Relaxed point defects in AgBaTeF (P4/nmm)

Each is one defect in a periodic cell, named by the atoms that it adds and removes. Nearby atoms may have rearranged, and its site needn't be the most stable one. Unless it was free, the lattice is the bulk crystal's, which may come from another functional.

One F vacancy (Ag12Ba12F11Te12, charge +1), loosely relaxed in r2SCAN+rVV10:
47
Lattice="-4.5293 9.0586 0 -4.5293 0 -9.5411 -9.0586 -9.0586 0" pbc="T T T"
Ag -12.418 -5.691 -9.527
Ag -10.179 -3.49 -9.506
Ag -14.678 -3.297 -9.504
Ag -16.951 -1.068 -9.506
Ag -12.5 -1.108 -9.49
Ag -5.673 1.142 -9.54
Ag -12.501 3.375 -9.496
Te -10.164 -1.158 -7.821
Te -5.679 -1.148 -7.805
Te -10.164 3.395 -7.82
Te -5.674 3.434 -7.81
Te -10.209 -5.736 -7.696
Te -14.735 -1.057 -7.692
Ba -12.343 1.124 -6.273
Ba -12.575 -7.92 -6.234
Ba -12.454 -3.386 -6.179
Ba -7.931 -3.409 -6.184
Ba -7.926 1.13 -6.189
Ba -7.928 5.665 -6.172
F -12.405 -5.695 -4.759
F -10.198 -3.366 -4.768
F -12.5 -1.083 -4.769
F -7.926 -1.146 -4.773
F -10.181 1.133 -4.79
F -5.688 1.129 -4.773
F -12.509 3.341 -4.779
F -7.92 3.394 -4.772
F -5.651 5.639 -4.765
F -10.201 5.656 -4.786
F -7.869 7.965 -4.764
Ba -10.185 -1.111 -3.364
Ba -5.659 -1.145 -3.372
Ba -10.196 3.391 -3.383
Ba -5.657 3.382 -3.356
Ba -10.18 -5.535 -3.278
Ba -5.655 7.803 -3.279
Te -3.327 1.123 -1.874
Te -12.508 1.136 -1.825
Te -7.922 1.128 -1.752
Te -7.944 5.628 -1.754
Te -12.434 -3.383 -1.69
Te -7.903 -3.377 -1.715
Ag -3.391 -1.099 -0.052
Ag -10.226 1.138 -0.054
Ag -5.6 1.116 -0.064
Ag -3.393 3.311 -0.035
Ag -5.693 5.652 -0.026

One F vacancy (Ag12Ba12F11Te12, charge -1), loosely relaxed in r2SCAN+rVV10:
47
Lattice="-4.5293 9.0586 0 -4.5293 0 -9.5411 -9.0586 -9.0586 0" pbc="T T T"
Ag -12.306 -5.701 -9.51
Ag -10.191 -3.609 -9.496
Ag -14.717 -3.229 -9.484
Ag -16.9 -1.105 -9.516
Ag -12.571 -1.149 -9.476
Ag -14.787 1.132 -9.503
Ag -12.615 3.427 -9.468
Te -10.179 -1.163 -7.871
Te -5.663 3.412 -7.862
Te -5.666 -1.116 -7.822
Te -10.212 3.397 -7.818
Te -14.738 -1.062 -7.602
Te -10.193 -5.818 -7.513
Ba -12.452 -3.404 -6.236
Ba -7.919 -3.386 -6.219
Ba -7.937 1.141 -6.213
Ba -7.95 5.643 -6.223
Ba -12.364 1.105 -6.135
Ba -3.502 1.128 -6.133
F -12.523 -5.61 -4.754
F -5.668 -3.386 -4.778
F -10.182 -3.347 -4.825
F -12.385 -1.19 -4.767
F -3.465 -1.184 -4.765
F -7.919 -1.124 -4.786
F -12.371 3.441 -4.755
F -7.929 3.396 -4.774
F -5.681 5.622 -4.834
F -10.121 1.143 -4.72
F -5.751 1.14 -4.72
Ba -10.174 -5.646 -3.49
Ba -5.672 7.909 -3.479
Ba -5.697 -1.152 -3.323
Ba -10.164 -1.137 -3.33
Ba -10.165 3.418 -3.311
Ba -5.686 3.422 -3.335
Te -3.34 1.141 -1.924
Te -12.42 -3.403 -1.759
Te -7.95 -3.399 -1.759
Te -12.472 1.124 -1.813
Te -7.894 5.681 -1.766
Te -7.918 1.145 -1.677
Ag -3.368 -1.058 -0.069
Ag -5.508 1.132 -0.054
Ag -1.156 1.151 -0.064
Ag -3.419 3.331 -0.058
Ag -5.619 5.662 -0.022

One Te vacancy (Ag12Ba12F12Te11, charge +2), relaxed in r2SCAN+rVV10:
47
Lattice="-4.5293 9.0586 0 -4.5293 0 -9.5411 -9.0586 -9.0586 0" pbc="T T T"
Ag -5.197 1.143 -9.367
Ag -7.951 -1.533 -9.337
Ag -10.669 1.141 -9.342
Ag -7.907 3.824 -9.308
Te -10.163 -5.705 -7.785
Te -14.731 -1.117 -7.754
Te -10.212 -1.13 -7.831
Te -5.654 -1.122 -7.846
Te -10.201 3.4 -7.819
Te -5.645 3.399 -7.823
Ba -12.445 -7.922 -6.197
Ba -12.444 -3.44 -6.206
Ba -7.936 -3.404 -6.196
Ba -7.913 1.145 -6.208
Ba -12.485 1.118 -6.11
Ba -7.936 5.715 -6.141
F -7.93 -5.65 -4.789
F -10.187 -3.415 -4.811
F -5.683 -3.366 -4.809
F -12.453 -1.187 -4.794
F -7.914 -1.133 -4.823
F -10.178 1.141 -4.8
F -7.914 3.423 -4.809
F -5.657 5.652 -4.807
F -10.27 -7.929 -4.665
F -12.452 -5.739 -4.689
F -3.406 -1.047 -4.677
F -5.604 1.138 -4.712
Ba -10.15 -5.626 -3.375
Ba -10.167 -1.15 -3.421
Ba -5.719 -1.146 -3.383
Ba -10.191 3.417 -3.413
Ba -5.694 3.424 -3.402
Ba -5.622 7.876 -3.395
Te -12.44 -3.451 -1.851
Te -12.451 1.095 -1.87
Te -7.933 1.171 -1.86
Te -7.937 5.72 -1.865
Te -7.924 -3.398 -1.79
Ag -10.2 1.107 -0.054
Ag -5.663 5.66 -0.078
Ag -7.823 -5.66 -0.035
Ag -5.69 -3.484 -0.031
Ag -10.155 -3.305 -0.03
Ag -12.372 -1.21 -0.037
Ag -8.033 -1.134 -0.033
Ag -7.983 3.491 -0.049

One Te vacancy (Ag12Ba12F12Te11, charge -2), loosely relaxed in r2SCAN+rVV10:
47
Lattice="-4.5293 9.0586 0 -4.5293 0 -9.5411 -9.0586 -9.0586 0" pbc="T T T"
Ag -12.494 -5.732 -9.495
Ag -14.676 -3.386 -9.493
Ag -10.229 -3.414 -9.495
Ag -17.01 -1.182 -9.513
Ag -12.43 -1.074 -9.504
Ag -12.376 3.459 -9.519
Ag -10.194 5.667 -9.454
Ag -14.747 1.105 -9.383
Te -10.206 -1.155 -7.764
Te -10.19 -5.659 -7.734
Te -14.712 -1.167 -7.706
Te -5.644 -1.125 -7.747
Te -10.172 3.412 -7.723
Te -5.665 3.428 -7.75
Ba -7.926 1.142 -6.297
Ba -12.483 -7.927 -6.188
Ba -7.909 -3.393 -6.173
Ba -12.432 1.118 -6.175
Ba -12.455 -3.448 -6.093
Ba -7.937 5.71 -6.116
F -7.926 -1.102 -4.769
F -10.168 1.123 -4.812
F -7.941 3.404 -4.759
F -10.211 -7.959 -4.72
F -10.181 -3.473 -4.718
F -5.67 -3.33 -4.709
F -12.451 -1.157 -4.712
F -5.672 1.166 -4.727
F -12.458 3.37 -4.727
F -5.662 5.698 -4.693
F -12.455 -5.755 -4.621
F -3.375 -1.043 -4.623
Ba -10.179 -1.173 -3.379
Ba -10.181 3.421 -3.377
Ba -10.152 -5.751 -3.274
Ba -5.707 -1.041 -3.291
Ba -5.737 3.392 -3.296
Ba -5.602 7.942 -3.245
Te -12.279 1.089 -1.776
Te -8.119 1.17 -1.758
Te -7.92 -3.401 -1.737
Te -12.431 -3.616 -1.619
Te -7.955 5.886 -1.625
Ag -3.402 2.528 -0.855
Ag -3.4 -0.22 -0.834
Ag -1.116 1.142 -0.293
Ag -5.693 1.166 -0.321

One Te vacancy (Ag12Ba12F12Te11, charge -1, atomic moments summing to 0.5 μB), loosely relaxed in r2SCAN+rVV10:
47
Lattice="-4.5293 9.0586 0 -4.5293 0 -9.5411 -9.0586 -9.0586 0" pbc="T T T"
Ag -12.444 -5.659 -9.505
Ag -10.223 -3.453 -9.526
Ag -14.69 -3.34 -9.53
Ag -16.976 -1.193 -9.506
Ag -12.49 -1.146 -9.504
Ag -14.729 1.106 -9.491
Ag -12.444 3.46 -9.501
Ag -10.188 5.663 -9.524
Te -10.175 -1.14 -7.848
Te -5.661 -1.131 -7.797
Te -10.179 3.399 -7.801
Te -5.686 3.421 -7.828
Te -10.194 -5.669 -7.735
Te -14.721 -1.141 -7.713
Ba -7.921 1.138 -6.253
Ba -12.498 -7.919 -6.225
Ba -7.908 -3.387 -6.17
Ba -12.432 1.125 -6.183
Ba -12.451 -3.42 -6.127
Ba -7.949 5.676 -6.134
F -7.913 -1.108 -4.756
F -10.177 1.129 -4.791
F -10.239 -7.938 -4.736
F -12.469 -5.732 -4.68
F -10.18 -3.417 -4.738
F -5.67 -3.37 -4.717
F -12.442 -1.134 -4.74
F -3.397 -1.051 -4.676
F -5.65 1.153 -4.74
F -12.459 3.372 -4.741
F -7.926 3.386 -4.749
F -5.662 5.674 -4.725
Ba -10.192 -5.724 -3.296
Ba -10.178 -1.117 -3.346
Ba -5.667 -1.064 -3.29
Ba -10.184 3.376 -3.342
Ba -5.687 3.377 -3.297
Ba -5.651 7.955 -3.292
Te -7.925 -3.402 -1.776
Te -12.434 -3.462 -1.73
Te -12.402 1.113 -1.71
Te -7.979 1.15 -1.688
Te -7.942 5.733 -1.722
Ag -5.342 1.145 -0.428
Ag -1.424 1.141 -0.387
Ag -3.372 -0.757 -0.291
Ag -3.407 3.04 -0.307

One Ba vacancy (Ag12Ba11F12Te12, charge -2), relaxed in r2SCAN+rVV10:
47
Lattice="-4.5293 9.0586 0 -4.5293 0 -9.5411 -9.0586 -9.0586 0" pbc="T T T"
Ag -12.452 -5.684 -9.519
Ag -14.716 -3.384 -9.488
Ag -12.533 -1.187 -9.509
Ag -7.862 -1.18 -9.528
Ag -16.973 -1.094 -9.51
Ag -14.758 1.139 -9.522
Ag -12.526 3.421 -9.493
Ag -7.863 3.439 -9.523
Ag -10.21 5.724 -9.52
Te -10.192 -1.134 -7.84
Te -10.191 3.391 -7.814
Te -5.623 3.362 -7.751
Te -10.241 -5.697 -7.717
Te -14.753 -1.092 -7.724
Te -5.63 -1.082 -7.736
Ba -12.459 -3.404 -6.23
Ba -7.928 -3.391 -6.234
Ba -12.462 1.13 -6.228
Ba -7.918 1.133 -6.242
Ba -7.927 5.677 -6.235
F -10.162 -3.36 -4.804
F -7.957 -1.151 -4.803
F -12.409 -1.15 -4.801
F -10.185 1.126 -4.803
F -12.418 3.419 -4.81
F -7.95 3.409 -4.813
F -10.221 5.637 -4.809
F -5.663 5.659 -4.818
F -12.447 -5.4 -4.638
F -14.446 1.14 -4.64
F -5.943 1.129 -4.643
F -7.931 7.671 -4.641
Ba -10.214 -5.682 -3.451
Ba -5.625 3.361 -3.455
Ba -5.684 7.954 -3.464
Ba -10.186 -1.134 -3.369
Ba -5.634 -1.103 -3.448
Ba -10.181 3.389 -3.392
Te -7.92 -3.409 -1.784
Te -12.425 1.146 -1.785
Te -7.916 5.629 -1.783
Te -12.461 -3.359 -1.748
Te -7.951 1.124 -1.731
Te -3.38 1.127 -1.749
Ag -5.661 1.143 -0.054
Ag -5.642 -3.466 0.001
Ag -1.08 1.137 -0.014

One interstitial F atom (Ag12Ba12F13Te12, charge +1), loosely relaxed in r2SCAN+rVV10:
49
Lattice="-4.5293 9.0586 0 -4.5293 0 -9.5411 -9.0586 -9.0586 0" pbc="T T T"
Ag -14.751 -3.402 -9.469
Ag -17.024 -1.196 -9.521
Ag -12.5 -1.049 -9.5
Ag -7.913 3.309 -9.494
Ag -10.103 5.618 -9.462
Ag -7.92 -1.027 -9.426
Te -10.136 -5.346 -8.322
Te -14.739 -1.075 -7.781
Te -10.231 -1.062 -7.659
Te -5.658 -1.142 -7.73
Te -10.165 3.33 -7.714
Te -5.664 3.364 -7.731
F -10.238 -6.394 -6.35
Ba -12.48 -3.418 -6.18
Ba -7.913 -3.421 -6.191
Ba -7.922 5.639 -6.188
Ba -12.411 -7.96 -6.094
Ba -12.537 1.126 -6.056
Ba -7.919 1.121 -6.089
F -12.489 -5.655 -4.757
F -10.199 -3.461 -4.829
F -7.941 -1.201 -4.753
F -10.184 5.62 -4.76
F -5.678 5.631 -4.759
F -7.894 -5.633 -4.739
F -12.495 -1.208 -4.74
F -10.212 1.113 -4.723
F -5.638 1.119 -4.741
F -7.919 3.412 -4.724
F -7.91 7.837 -4.719
F -14.74 0.923 -4.554
Ba -10.2 -5.735 -3.414
Ba -10.225 -1.196 -3.387
Ba -5.653 -1.173 -3.408
Ba -10.189 3.377 -3.327
Ba -5.651 3.378 -3.344
Ba -5.669 7.804 -3.245
Te -12.455 1.065 -1.764
Te -7.905 1.052 -1.844
Te -3.408 1.086 -1.766
Te -12.428 -3.476 -1.716
Te -7.975 -3.429 -1.71
Te -7.941 5.597 -1.577
Ag -5.726 -2.887 -0.185
Ag -10.167 1.093 -0.057
Ag -7.688 3.212 -0.055
Ag -8.099 -5.741 -0.038
Ag -5.636 1.084 -0.019
Ag -1.145 1.1 -0.008

One interstitial F atom (Ag12Ba12F13Te12, charge -1), loosely relaxed in r2SCAN+rVV10:
49
Lattice="-4.5293 9.0586 0 -4.5293 0 -9.5411 -9.0586 -9.0586 0" pbc="T T T"
Ag -14.678 -3.373 -9.503
Ag -12.481 -1.121 -9.483
Ag -5.675 1.095 -9.514
Ag -7.933 3.313 -9.528
Ag -10.216 5.719 -9.493
Ag -16.987 -1.134 -9.43
Ag -7.925 -1.122 -9.424
Te -10.145 -5.572 -8.57
Te -10.18 3.406 -7.751
Te -14.699 -1.15 -7.69
Te -10.232 -1.066 -7.686
Te -5.664 -1.114 -7.675
Te -5.676 3.377 -7.749
Ba -12.338 -3.54 -6.209
Ba -8.027 -3.511 -6.167
Ba -12.277 -7.765 -6.134
Ba -7.948 1.161 -6.104
Ba -12.609 1.279 -6.103
Ba -7.931 5.655 -6.13
F -10.301 -5.921 -5.729
F -12.456 -1.195 -4.844
F -7.953 -1.164 -4.834
F -5.616 1.183 -4.803
F -10.219 5.614 -4.766
F -5.616 5.587 -4.816
F -7.891 7.956 -4.818
F -10.207 -3.339 -4.71
F -10.242 1.211 -4.742
F -7.955 3.41 -4.698
F -12.6 -5.621 -4.596
F -14.707 0.918 -4.571
F -12.34 3.432 -4.605
Ba -5.643 -1.126 -3.497
Ba -10.24 -1.094 -3.427
Ba -5.615 7.797 -3.355
Ba -10.214 -5.676 -3.274
Ba -5.702 3.39 -3.294
Ba -10.179 3.414 -3.144
Te -7.992 -3.3 -1.833
Te -7.879 1.043 -1.832
Te -12.507 1.055 -1.775
Te -3.396 1.073 -1.756
Te -7.887 5.746 -1.8
Te -12.443 -3.404 -1.672
Ag -5.694 -2.993 -0.194
Ag -7.6 3.376 -0.191
Ag -8.193 -5.647 -0.139
Ag -10.198 0.859 -0.12
Ag -5.647 1.131 -0.009

One interstitial Te atom (Ag12Ba12F12Te13, charge -2), relaxed in r2SCAN+rVV10:
49
Lattice="-4.5293 9.0586 0 -4.5293 0 -9.5411 -9.0586 -9.0586 0" pbc="T T T"
Ag -14.726 -3.402 -9.522
Ag -10.188 -3.394 -9.523
Ag -7.928 -1.138 -9.505
Ag -10.099 1.166 -9.539
Ag -12.467 3.446 -9.472
Ag -7.954 3.392 -9.534
Ag -12.532 -1.257 -9.447
Ag -6.069 1.139 -9.393
Ag -12.455 -5.219 -9.3
Ag -16.982 -1.632 -9.297
Te -12.401 -7.951 -9.228
Ag -14.216 1.099 -9.215
Te -10.206 -1.106 -7.787
Te -10.188 3.4 -7.739
Te -10.078 -5.51 -7.597
Te -5.767 -1.265 -7.636
Te -5.818 3.493 -7.634
Te -14.652 -1.317 -7.536
Ba -7.904 1.122 -6.209
Ba -12.451 -3.493 -6.13
Ba -7.948 -3.318 -6.126
Ba -12.434 1.121 -6.129
Ba -7.987 5.623 -6.051
Ba -3.552 1.1 -6.012
F -10.361 -7.934 -4.943
F -7.857 -5.485 -4.878
F -12.391 -1.339 -4.88
F -10.011 1.135 -4.895
F -12.558 -5.676 -4.681
F -5.691 -3.394 -4.658
F -10.193 -3.334 -4.719
F -3.49 -1.192 -4.678
F -7.93 -1.084 -4.688
F -7.929 3.35 -4.693
F -5.695 5.561 -4.676
F -5.8 1.112 -4.63
Ba -10.184 -5.664 -3.47
Ba -5.648 7.896 -3.466
Ba -5.71 -1.158 -3.261
Ba -10.205 -1.103 -3.341
Ba -10.204 3.36 -3.339
Ba -5.715 3.375 -3.259
Te -12.501 1.125 -2.869
Te -3.39 1.103 -1.852
Te -12.462 -3.447 -1.816
Te -7.954 -3.398 -1.808
Te -7.939 5.666 -1.762
Te -7.896 1.114 -1.705
Ag -5.686 5.632 0

One interstitial Te atom (Ag12Ba12F12Te13, charge -1, atomic moments summing to 0.6 μB), loosely relaxed in r2SCAN+rVV10:
49
Lattice="-4.5293 9.0586 0 -4.5293 0 -9.5411 -9.0586 -9.0586 0" pbc="T T T"
Ag -14.726 -3.405 -9.536
Ag -10.171 -3.395 -9.52
Ag -12.506 -1.261 -9.467
Ag -7.948 -1.156 -9.505
Te -16.943 1.089 -9.518
Ag -10.097 1.149 -9.537
Ag -7.963 3.421 -9.537
Ag -12.462 3.45 -9.47
Ag -6.141 1.135 -9.266
Ag -12.459 -5.188 -9.202
Ag -16.997 -1.688 -9.185
Ag -14.197 1.095 -9.168
Te -10.209 -1.122 -7.773
Te -10.186 3.396 -7.741
Te -10.09 -5.537 -7.597
Te -14.645 -1.302 -7.555
Te -5.786 -1.268 -7.63
Te -5.818 3.503 -7.629
Ba -7.912 1.121 -6.162
Ba -12.454 -3.464 -6.106
Ba -7.936 -3.34 -6.124
Ba -12.426 1.123 -6.139
Ba -3.507 1.109 -6.148
Ba -7.986 5.624 -6.042
F -10.346 -7.937 -4.934
F -7.868 -5.534 -4.862
F -12.399 -1.275 -4.86
F -10.061 1.136 -4.861
F -12.55 -5.706 -4.729
F -5.688 -3.39 -4.663
F -10.187 -3.329 -4.728
F -7.923 -1.097 -4.685
F -3.489 -1.149 -4.728
F -5.726 1.113 -4.68
F -7.925 3.351 -4.687
F -5.693 5.567 -4.687
Ba -10.226 -5.646 -3.482
Ba -5.694 7.89 -3.478
Ba -10.18 -1.121 -3.333
Ba -5.689 -1.138 -3.28
Ba -10.185 3.386 -3.335
Ba -5.688 3.359 -3.281
Te -12.523 1.135 -2.802
Te -12.47 -3.41 -1.809
Te -7.943 -3.427 -1.788
Te -3.371 1.113 -1.819
Te -7.935 5.663 -1.764
Te -7.903 1.116 -1.699
Ag -5.702 5.621 -0.001

One interstitial Ag atom (Ag13Ba12F12Te12, charge +1), loosely relaxed in r2SCAN+rVV10:
49
Lattice="-4.5293 9.0586 0 -4.5293 0 -9.5411 -9.0586 -9.0586 0" pbc="T T T"
Ag -12.526 -5.686 -9.493
Ag -14.749 -3.405 -9.504
Ag -10.207 -3.426 -9.46
Ag -12.467 -1.612 -9.473
Ag -7.98 -1.09 -9.48
Ag -17.015 -1.035 -9.49
Ag -8.027 3.369 -9.461
Ag -12.529 3.598 -9.534
Ag -10.282 5.58 -9.451
Ag -12.509 0.974 -8.69
Te -5.709 -1.131 -7.779
Te -14.708 -1.016 -7.784
Te -5.712 3.392 -7.772
Te -10.22 -5.71 -7.728
Te -10.276 -1.068 -7.74
Te -10.328 3.299 -7.703
Ba -12.515 -3.397 -6.16
Ba -7.984 -3.377 -6.157
Ba -7.967 5.673 -6.226
Ba -12.522 -7.924 -6.129
Ba -7.952 1.133 -6.125
Ba -12.513 1.151 -5.645
F -12.517 -5.631 -4.762
F -10.257 -3.375 -4.768
F -5.684 -3.382 -4.806
F -3.433 -1.163 -4.78
F -7.943 3.44 -4.787
F -5.727 5.673 -4.791
F -7.975 -1.151 -4.744
F -5.704 1.151 -4.744
F -10.352 -7.926 -4.634
F -7.981 -5.534 -4.649
F -12.501 -1.242 -4.641
F -10.136 1.116 -4.638
Ba -5.695 -1.136 -3.371
Ba -10.31 -5.588 -3.305
Ba -10.205 -1.188 -3.261
Ba -10.167 3.448 -3.347
Ba -5.699 3.437 -3.35
Ba -5.745 7.854 -3.295
Te -12.56 1.142 -1.863
Te -7.939 1.145 -1.853
Te -7.931 -3.487 -1.813
Te -3.4 1.14 -1.834
Te -7.988 5.721 -1.737
Te -12.528 -3.376 -1.63
Ag -5.423 1.146 -0.061
Ag -10.506 1.23 -0.127
Ag -1.181 1.133 0

One interstitial Ba atom (Ag12Ba13F12Te12, charge +2), loosely relaxed in r2SCAN+rVV10:
49
Lattice="-4.5293 9.0586 0 -4.5293 0 -9.5411 -9.0586 -9.0586 0" pbc="T T T"
Ag -10.229 1.141 -9.483
Ag -7.827 3.48 -9.451
Ag -12.213 3.423 -9.331
Ag -12.356 -5.03 -9.239
Ag -7.885 6.761 -9.038
Ba -16.452 0.788 -8.705
Te -5.567 -1.095 -7.894
Te -10.175 -1.158 -7.794
Te -14.536 -1.484 -7.654
Te -5.482 3.221 -7.733
Te -10.031 3.402 -7.669
Te -10.129 -5.644 -7.569
Ba -7.871 -3.295 -6.247
Ba -12.429 1.04 -6.163
Ba -7.863 1.045 -6.237
Ba -12.381 -3.431 -5.973
Ba -7.797 5.616 -5.97
Ba -3.474 1.079 -5.427
F -12.479 3.445 -4.982
F -10.117 1.06 -4.884
F -10.069 -3.323 -4.752
F -5.634 -3.241 -4.834
F -7.796 3.29 -4.821
F -12.427 -1.155 -4.69
F -7.878 -1.124 -4.749
F -14.642 1.054 -4.69
F -12.502 -5.618 -4.577
F -5.832 1.089 -4.573
F -5.599 5.618 -4.584
F -7.892 7.78 -4.525
Ba -10.177 3.439 -3.813
Ba -10.107 -5.605 -3.439
Ba -10.135 -1.096 -3.351
Ba -5.723 -1.166 -3.212
Ba -5.745 3.372 -3.193
Ba -5.577 7.88 -3.195
Te -12.416 1.341 -2.103
Te -12.394 -3.496 -1.878
Te -7.858 -3.411 -1.892
Te -3.499 1.146 -1.798
Te -7.965 5.59 -1.745
Te -8.013 1.139 -1.621
Ag -10.127 2.702 -0.777
Ag -10.085 -3.558 -0.162
Ag -1.317 1.291 -0.248
Ag -5.76 5.518 -0.054
Ag -5.597 -3.336 -0.005
Ag -7.918 -1.198 -0.014
Ag -3.414 -1.108 -0.031

F in place of one Te atom (Ag12Ba12F13Te11, charge +1), loosely relaxed in r2SCAN+rVV10:
48
Lattice="-4.5293 9.0586 0 -4.5293 0 -9.5411 -9.0586 -9.0586 0" pbc="T T T"
Ag -14.774 1.128 -9.521
Ag -12.547 3.48 -9.533
Ag -7.926 -1.588 -9.306
Ag -10.669 1.15 -9.3
Ag -5.119 1.117 -9.28
Ag -7.899 3.838 -9.281
Te -10.21 -1.153 -7.829
Te -5.632 -1.149 -7.8
Te -10.214 3.43 -7.787
Te -5.624 3.396 -7.809
Te -10.19 -5.684 -7.721
Te -14.748 -1.112 -7.714
Ba -7.973 1.127 -6.268
Ba -12.451 -3.383 -6.174
Ba -7.916 -3.389 -6.08
Ba -12.477 1.127 -6.108
Ba -7.893 5.637 -6.092
Ba -3.411 1.133 -5.962
F -5.819 1.126 -4.915
F -12.4 -5.581 -4.777
F -7.898 -1.105 -4.765
F -10.19 1.139 -4.784
F -7.89 3.357 -4.764
F -7.881 7.859 -4.755
F -10.166 -7.935 -4.682
F -7.947 -5.668 -4.727
F -10.184 -3.412 -4.745
F -5.639 -3.338 -4.74
F -12.462 -1.15 -4.737
F -5.625 5.626 -4.721
Ba -10.156 -1.135 -3.385
Ba -5.56 3.249 -3.354
Ba -10.17 3.415 -3.391
Ba -10.22 -5.69 -3.31
Ba -5.571 -0.974 -3.327
Ba -5.683 7.921 -3.333
F -3.807 1.147 -3.121
Te -7.912 5.663 -1.853
Te -12.433 -3.426 -1.829
Te -7.9 -3.375 -1.8
Te -12.435 1.106 -1.842
Te -7.968 1.169 -1.799
Ag -5.644 5.666 -0.076
Ag -7.818 -5.622 -0.025
Ag -5.672 -3.512 -0.04
Ag -10.119 -3.314 -0.015
Ag -12.356 -1.218 -0.011
Ag -8.059 -1.136 -0.004

F in place of one Ag atom (Ag11Ba12F13Te12, charge -2), loosely relaxed in r2SCAN+rVV10:
48
Lattice="-4.5293 9.0586 0 -4.5293 0 -9.5411 -9.0586 -9.0586 0" pbc="T T T"
Ag -12.522 -5.673 -9.504
Ag -17.044 -1.158 -9.518
Ag -7.985 -1.168 -9.475
Ag -5.566 1.14 -9.462
Ag -7.961 3.467 -9.498
Ag -12.582 -1.439 -9.333
Ag -9.894 1.134 -9.327
Ag -12.602 3.684 -9.318
Te -10.371 -5.577 -7.673
Te -14.877 -1.247 -7.692
Te -10.191 -1.236 -7.66
Te -5.725 -1.157 -7.727
Te -5.73 3.418 -7.704
Te -10.171 3.516 -7.685
Ba -12.627 1.121 -6.516
Ba -12.527 -7.93 -6.174
Ba -7.986 1.135 -6.168
Ba -7.963 -3.454 -6.076
Ba -12.54 -3.408 -6.011
Ba -7.985 5.72 -6.028
F -10.582 1.147 -5.079
F -10.251 -7.939 -4.817
F -7.868 -1.231 -4.793
F -12.508 -1.086 -4.767
F -12.504 3.318 -4.778
F -7.885 3.487 -4.765
F -12.57 -5.733 -4.652
F -5.689 1.124 -4.725
F -10.231 -3.354 -4.648
F -5.709 -3.382 -4.615
F -3.494 -1.057 -4.637
F -5.726 5.611 -4.595
F -8.526 1.124 -3.757
Ba -10.195 -5.711 -3.376
Ba -10.141 -0.929 -3.422
Ba -10.156 3.198 -3.41
Ba -5.659 7.971 -3.342
Ba -5.801 -1.033 -3.203
Ba -5.806 3.268 -3.186
Te -12.485 -3.402 -1.811
Te -7.978 -3.44 -1.814
Te -7.99 5.695 -1.775
Te -12.408 1.123 -1.67
Te -3.322 1.136 -1.692
Te -7.899 1.128 -0.919
Ag -10.241 -3.435 -0.025
Ag -5.766 -3.399 0
Ag -5.69 5.678 -0.036

F in place of one Ba atom (Ag12Ba11F13Te12, charge -1), relaxed in r2SCAN+rVV10:
48
Lattice="-4.5293 9.0586 0 -4.5293 0 -9.5411 -9.0586 -9.0586 0" pbc="T T T"
Ag -12.339 -5.573 -9.478
Ag -10.185 -3.493 -9.482
Ag -12.347 -1.095 -9.536
Ag -14.62 1.302 -9.503
Ag -12.581 3.411 -9.452
Ag -7.816 3.411 -9.461
Ag -14.583 -3.43 -9.449
Te -9.857 7.691 -8.404
Te -10.055 -1.118 -7.818
Te -14.544 -1.081 -7.694
Te -10.148 3.321 -7.719
Te -5.533 3.307 -7.724
Te -10.191 -5.666 -7.603
F -6.195 -0.988 -6.376
Ba -7.836 5.685 -6.252
Ba -12.384 -3.356 -6.214
Ba -7.852 -3.284 -6.17
Ba -7.841 1.116 -6.17
Ba -12.389 1.153 -6.167
F -7.847 -5.568 -4.804
F -10.128 1.144 -4.763
F -7.9 3.447 -4.824
F -10.121 5.673 -4.849
F -5.619 5.724 -4.811
F -7.88 7.752 -4.754
F -10.125 -3.286 -4.749
F -12.377 -1.133 -4.742
F -8.037 -1.102 -4.634
F -14.409 1.214 -4.62
F -5.846 1.26 -4.619
F -12.406 -5.154 -4.425
Ba -5.595 -1.027 -3.557
Ba -5.688 8.029 -3.488
Ba -10.135 -5.605 -3.437
Ba -10.137 3.445 -3.423
Ba -5.628 3.461 -3.422
Ba -10.185 -1.079 -3.282
Te -7.884 -3.345 -1.771
Te -12.376 1.293 -1.796
Te -3.348 1.253 -1.798
Te -8.015 5.694 -1.83
Te -7.89 1.202 -1.741
Te -12.568 -3.174 -1.441
Ag -3.377 -1.064 -0.097
Ag -11.953 -0.828 -0.054
Ag -5.605 1.135 -0.065
Ag -5.893 5.245 -0.125
Ag -1.062 1.201 -0.044

F in place of one Ba atom (Ag12Ba11F13Te12, charge -3), loosely relaxed in r2SCAN+rVV10:
48
Lattice="-4.5293 9.0586 0 -4.5293 0 -9.5411 -9.0586 -9.0586 0" pbc="T T T"
Ag -10.233 -3.551 -9.522
Ag -14.667 -3.389 -9.537
Ag -12.565 -1.132 -9.534
Ag -7.784 -1.121 -9.478
Ag -16.984 -1.005 -9.515
Ag -5.529 1.112 -9.534
Ag -12.647 3.35 -9.505
Ag -7.784 3.57 -9.537
Ag -10.157 5.844 -9.518
Te -10.204 -1.148 -7.881
Te -10.247 3.405 -7.917
Te -5.534 3.351 -7.773
Te -10.299 -5.75 -7.676
Te -14.762 -1.077 -7.723
Te -5.565 -1.039 -7.64
Ba -7.907 5.534 -6.481
Ba -7.975 1.174 -6.361
Ba -7.947 -3.382 -6.302
Ba -12.407 1.167 -6.301
Ba -12.446 -3.365 -6.247
F -12.405 -1.097 -4.856
F -7.98 -1.109 -4.903
F -7.98 3.445 -4.87
F -10.313 5.609 -4.923
F -5.594 5.634 -4.907
F -10.153 -3.341 -4.826
F -10.179 1.186 -4.846
F -12.412 3.461 -4.841
F -14.277 1.268 -4.679
F -6.144 1.284 -4.678
F -12.438 -5.308 -4.599
F -3.416 0.282 -4.514
F -7.952 6.796 -4.438
Ba -5.468 -0.974 -3.719
Ba -5.893 8.079 -3.72
Ba -10.216 -5.653 -3.45
Ba -5.633 3.432 -3.464
Ba -10.182 -1.092 -3.442
Ba -10.172 3.477 -3.438
Te -7.895 -3.326 -1.835
Te -12.465 -3.24 -1.764
Te -7.968 1.132 -1.799
Te -12.428 1.163 -1.841
Te -3.376 1.23 -1.569
Te -7.918 5.63 -1.625
Ag -7.888 -5.638 -0.078
Ag -5.765 1.1 -0.089
Ag -10.235 1.137 -0.026
